Relaxed structures: In(101) on Sr-ended SrZrO3(101) (orthorhombic perovskite structure)

The metal film is strained to fit the substrate, and the learned potential PET-MAD placed it. DFT then relaxed the substrate's upper half and the film's two nearest planes, with the rest of the film rigid.

The strained film alone (60 In atoms), relaxed in r2SCAN+rVV10:
60
Lattice="8.2028 -8.1875 0 8.2028 8.1875 0 0 0 28.8963" pbc="T T F"
In 5.29 -3.297 14.464
In 2.52 -1.668 14.667
In 13.508 -1.844 14.818
In 10.82 -0.153 14.767
In 5.265 -0.081 14.926
In 10.698 -3.382 14.978
In 5.284 3.13 15.05
In 7.927 -4.993 15.139
In 13.47 1.525 15.114
In 2.491 1.551 15.095
In 10.842 3.246 15.132
In 7.969 -1.733 15.223
In 16.162 -0.184 15.15
In 8.146 1.491 15.193
In 8.06 4.731 15.191
In 4.184 -2.163 17.395
In 12.345 -0.541 17.621
In 12.357 -3.732 17.814
In 9.598 -5.334 17.913
In 6.836 -3.626 17.872
In 9.634 -2.079 17.916
In 1.526 -0.525 17.86
In 4.157 1.173 17.879
In 9.712 1.166 17.93
In 6.93 2.898 17.94
In 6.896 6.146 17.909
In 6.859 -0.373 17.958
In 15.105 1.181 17.967
In 12.421 2.814 17.955
In 9.727 4.5 17.978
In 9.124 -6.754 20.676
In 6.39 -5.116 20.676
In 3.656 -3.479 20.676
In 9.124 -3.479 20.676
In 6.39 -1.842 20.676
In 11.858 -1.841 20.676
In 3.656 -0.204 20.676
In 9.124 -0.204 20.676
In 14.593 -0.204 20.676
In 6.39 1.433 20.676
In 11.858 1.433 20.676
In 3.656 3.071 20.676
In 9.124 3.071 20.676
In 6.39 4.708 20.676
In 9.124 6.346 20.676
In 8.301 -5.276 23.375
In 5.567 -3.638 23.375
In 11.036 -3.638 23.375
In 2.833 -2.001 23.375
In 8.301 -2.001 23.375
In 13.77 -2.001 23.375
In 5.567 -0.363 23.375
In 11.036 -0.363 23.375
In 2.833 1.274 23.375
In 8.301 1.274 23.375
In 13.77 1.274 23.375
In 5.567 2.912 23.375
In 11.036 2.912 23.375
In 8.301 4.549 23.375
In 8.301 7.824 23.375

The substrate's slab alone (48 O, 16 Sr and 16 Zr atoms), relaxed in r2SCAN+rVV10:
80
Lattice="8.2028 -8.1875 0 8.2028 8.1875 0 0 0 28.8963" pbc="T T F"
O 4.224 2.042 5.5
O 12.426 2.042 5.5
O 10.363 -3.95 5.731
O 8.1 -2.052 5.691
O 2.164 -0.163 5.724
O 10.367 -0.163 5.724
O 10.363 4.237 5.731
O 8.1 6.135 5.691
Zr 4.192 -4.167 5.963
Zr 8.323 -4.082 5.985
Zr 0.126 -0.016 5.985
Zr 8.329 -0.016 5.985
Zr 4.196 0.063 5.964
Zr 12.399 0.063 5.964
Zr 4.192 4.021 5.963
Zr 8.323 4.106 5.985
O 4.343 -2.051 6.148
O 12.546 -2.051 6.148
O 8.42 -6.143 6.199
O 8.42 2.044 6.199
O 6.255 -4.208 6.286
O 6.255 0.105 6.282
O 14.457 0.106 6.282
O 6.255 3.98 6.286
Sr 2.253 -2.051 7.576
Sr 10.456 -2.051 7.576
Sr 6.393 -2.047 7.815
Sr 6.393 6.141 7.815
O 8.586 -3.769 7.916
O 0.383 -0.325 7.916
O 8.586 -0.325 7.916
O 3.889 0.325 7.914
O 12.092 0.325 7.914
O 3.889 3.769 7.914
O 12.092 3.769 7.914
O 8.586 4.418 7.916
Sr 6.082 2.047 8.014
Sr 14.284 2.047 8.014
Sr 10.238 -6.141 8.07
Sr 10.238 2.047 8.07
O 7.949 -6.14 9.674
O 3.723 -2.046 9.722
O 11.926 -2.046 9.722
O 7.949 2.047 9.674
O 6.225 -3.712 9.773
O 6.225 -0.381 9.773
O 14.428 -0.381 9.773
O 6.225 4.476 9.773
Zr 4.166 -4.094 10.015
Zr 8.285 -4.069 10.03
Zr 0.083 -0.024 10.03
Zr 4.165 0.002 10.015
Zr 8.286 -0.024 10.03
Zr 12.368 0.002 10.015
Zr 4.166 4.093 10.015
Zr 8.285 4.118 10.03
O 10.319 -4.514 10.215
O 2.116 0.424 10.214
O 10.319 0.424 10.214
O 4.605 2.048 10.169
O 12.808 2.048 10.169
O 10.319 3.673 10.215
O 8.564 -2.046 10.441
O 8.564 6.141 10.441
Sr 2.435 -2.048 11.837
Sr 6.214 -2.046 11.776
Sr 10.637 -2.048 11.837
Sr 6.214 6.141 11.776
Sr 6.317 -6.14 11.893
Sr 6.317 2.048 11.893
O 8.084 -7.814 12.032
Sr 9.99 -6.14 11.981
O 8.084 -4.464 12.033
O 4.312 -3.724 12.006
O 12.515 -3.724 12.006
O 4.311 -0.369 12.006
O 12.514 -0.369 12.006
O 8.084 0.373 12.032
Sr 9.99 2.048 11.981
O 8.084 3.723 12.033

The strained film alone (60 In atoms), relaxed in r2SCAN+rVV10:
60
Lattice="8.2028 -8.1875 0 8.2028 8.1875 0 0 0 28.8963" pbc="T T F"
In 8.665 -5.97 14.081
In 5.931 -4.332 14.081
In 11.399 -4.332 14.081
In 3.196 -2.695 14.081
In 8.665 -2.695 14.081
In 5.931 -1.057 14.081
In 11.399 -1.057 14.081
In 3.196 0.58 14.081
In 8.665 0.58 14.081
In 14.133 0.58 14.081
In 5.931 2.218 14.081
In 11.399 2.218 14.081
In 8.665 3.855 14.081
In 5.931 5.493 14.081
In 8.665 7.13 14.081
In 7.821 -7.715 16.896
In 7.821 -4.44 16.896
In 5.087 -2.803 16.896
In 10.556 -2.803 16.896
In 2.353 -1.165 16.896
In 7.821 -1.165 16.896
In 13.29 -1.165 16.896
In 5.087 0.472 16.896
In 10.556 0.472 16.896
In 2.353 2.11 16.896
In 7.821 2.11 16.896
In 13.29 2.11 16.896
In 5.087 3.747 16.896
In 10.556 3.747 16.896
In 7.821 5.385 16.896
In 6.986 -6.242 19.656
In 9.72 -4.604 19.656
In 6.986 -2.967 19.656
In 12.454 -2.967 19.656
In 4.252 -1.329 19.656
In 9.72 -1.329 19.656
In 1.517 0.308 19.656
In 6.986 0.308 19.656
In 12.454 0.308 19.656
In 4.252 1.946 19.656
In 9.72 1.946 19.656
In 6.986 3.583 19.656
In 12.454 3.583 19.656
In 9.72 5.221 19.656
In 6.986 6.858 19.656
In 8.897 -6.401 22.355
In 6.163 -4.763 22.355
In 11.632 -4.763 22.355
In 3.429 -3.126 22.355
In 8.897 -3.126 22.355
In 6.163 -1.488 22.355
In 11.632 -1.488 22.355
In 3.429 0.149 22.355
In 8.897 0.149 22.355
In 14.366 0.149 22.355
In 6.163 1.787 22.355
In 11.632 1.787 22.355
In 8.897 3.424 22.355
In 6.163 5.062 22.355
In 8.897 6.699 22.355
